Relaxed structures from a DFT study of the aqueous cleavage of the Si-Br bond of SiH3-Br by HF; 3 further explicit waters

They can include metastable forms and fragments. Learned potentials proposed many of the starting structures.

The reactants' complex (1 Br, 1 F, 10 H, 3 O and 1 Si atoms, singlet), relaxed in B3LYP-D4 in a continuum of water:
16
pbc="F F F"
Si -2.14 -0.627 -1.038
Br -3.4 -0.526 -2.956
F -0.641 -0.783 1.191
O 0.131 1.428 1.639
O 1.73 -1.388 -0.181
O 2.285 1.295 0.094
H -1.732 -2.039 -0.945
H -1.027 0.305 -1.285
H -3.059 -0.192 0.027
H -0.336 0.202 1.407
H 0.96 1.498 1.076
H -0.489 2.092 1.293
H 0.865 -1.337 0.273
H 2.204 0.322 -0.068
H 1.519 -1.661 -1.088
H 3.127 1.41 0.56

The products' complex (1 Br, 1 F, 10 H, 3 O and 1 Si atoms, singlet), relaxed in B3LYP-D4 in a continuum of water:
16
pbc="F F F"
Si -1.776 0.525 -1.581
Br -1.767 -1.279 1.193
F -1.775 1.425 -2.964
O 2.178 0.283 0.511
O 0.227 1.254 1.764
O 1.22 -1.992 0.04
H -0.402 0.004 -1.483
H -2.798 -0.51 -1.818
H -2.127 1.483 -0.518
H 0.283 -1.889 0.344
H 1.397 0.748 1.041
H 2.946 0.206 1.105
H -0.14 2.048 1.342
H -0.464 0.553 1.652
H 1.163 -2.173 -0.912
H 1.836 -0.686 0.284

An intermediate (1 Br, 1 F, 10 H, 3 O and 1 Si atoms, singlet), relaxed in B3LYP-D4 in a continuum of water:
16
pbc="F F F"
Si -0.593 0.747 2.273
Br 0.006 3.163 3.6
F -0.951 -0.728 1.457
O -1.491 -0.809 -2.732
O 0.11 -1.411 -0.835
O 2.181 0.075 -0.954
H 0.496 1.194 1.389
H -0.239 0.165 3.577
H -1.913 1.379 2.125
H 0.958 -0.825 -0.891
H -1.192 -1.162 -3.586
H -1.562 0.151 -2.868
H -0.337 -1.192 0.028
H -0.526 -1.152 -1.604
H 2.065 0.793 -0.308
H 2.988 -0.388 -0.671
